Relaxed structures from a DFT study of gaseous HOCl; name: hypochlorous acid

They can include metastable forms and fragments. An ion may have rearranged or come apart. Learned potentials proposed many of the starting structures.

The neutral form of OHCl (1 Cl, 1 H and 1 O atoms, singlet), relaxed in ωB97X-D3(BJ):
3
pbc="F F F"
O -0.383 0.343 -0.259
H -0.649 0.204 0.66
Cl 1.032 -0.547 -0.401

The cation of OHCl (1 Cl, 1 H and 1 O atoms, charge +1, doublet), relaxed in ωB97X-D3(BJ):
3
pbc="F F F"
O -0.308 0.321 -0.251
H -0.68 0.212 0.662
Cl 0.988 -0.534 -0.412

The anion of OHCl (1 Cl, 1 H and 1 O atoms, charge -1, doublet), relaxed in ωB97X-D3(BJ):
3
pbc="F F F"
O -1.149 0.713 0.074
H -0.293 0.182 0.024
Cl 1.441 -0.895 -0.097
